Relaxed crystal structures

Y10Ga3Te3 (P-62m), relaxed in r2SCAN+rVV10:
{"group": "P-62m", "cell": {"a": 8.76, "c": 6.362}, "sites": [["Y", "3f", 0.2418, 0, 0], ["Y", "3g", 0.7564, 0, 0.5], ["Y", "4h", "1/3", "2/3", 0.2421], ["Ga", "3f", 0.6097, 0, 0], ["Te", "3g", 0.3922, 0, 0.5]]}

Y7Ga2Te2 (Imm2), relaxed in r2SCAN+rVV10:
{"group": "Imm2", "cell": {"a": 4.254, "b": 15.061, "c": 9.497}, "sites": [["Y", "2a", 0, 0, 0], ["Y", "4d", 0, 0.1309, 0.4026], ["Y", "4d", 0, 0.3182, 0.6141], ["Y", "4d", 0, 0.3538, 0.2432], ["Ga", "4d", 0, 0.2331, 0.918], ["Te", "2a", 0, 0, 0.6585], ["Te", "2b", 0, 0.5, 0.7639]]}

CuZn3Te4 (P-43m), relaxed in r2SCAN+rVV10:
{"group": "P-43m", "cell": {"a": 6.008}, "sites": [["Cu", "1a", 0, 0, 0], ["Zn", "3c", 0, 0.5, 0.5], ["Te", "4e", 0.2446, 0.2446, 0.2446]]}

Sc10Ga3Te3 (P-62m), relaxed in r2SCAN+rVV10:
{"group": "P-62m", "cell": {"a": 8.216, "c": 5.87}, "sites": [["Sc", "3f", 0.2395, 0, 0], ["Sc", "3g", 0.7593, 0, 0.5], ["Sc", "4h", "1/3", "2/3", 0.2408], ["Ga", "3f", 0.6123, 0, 0], ["Te", "3g", 0.3932, 0, 0.5]]}
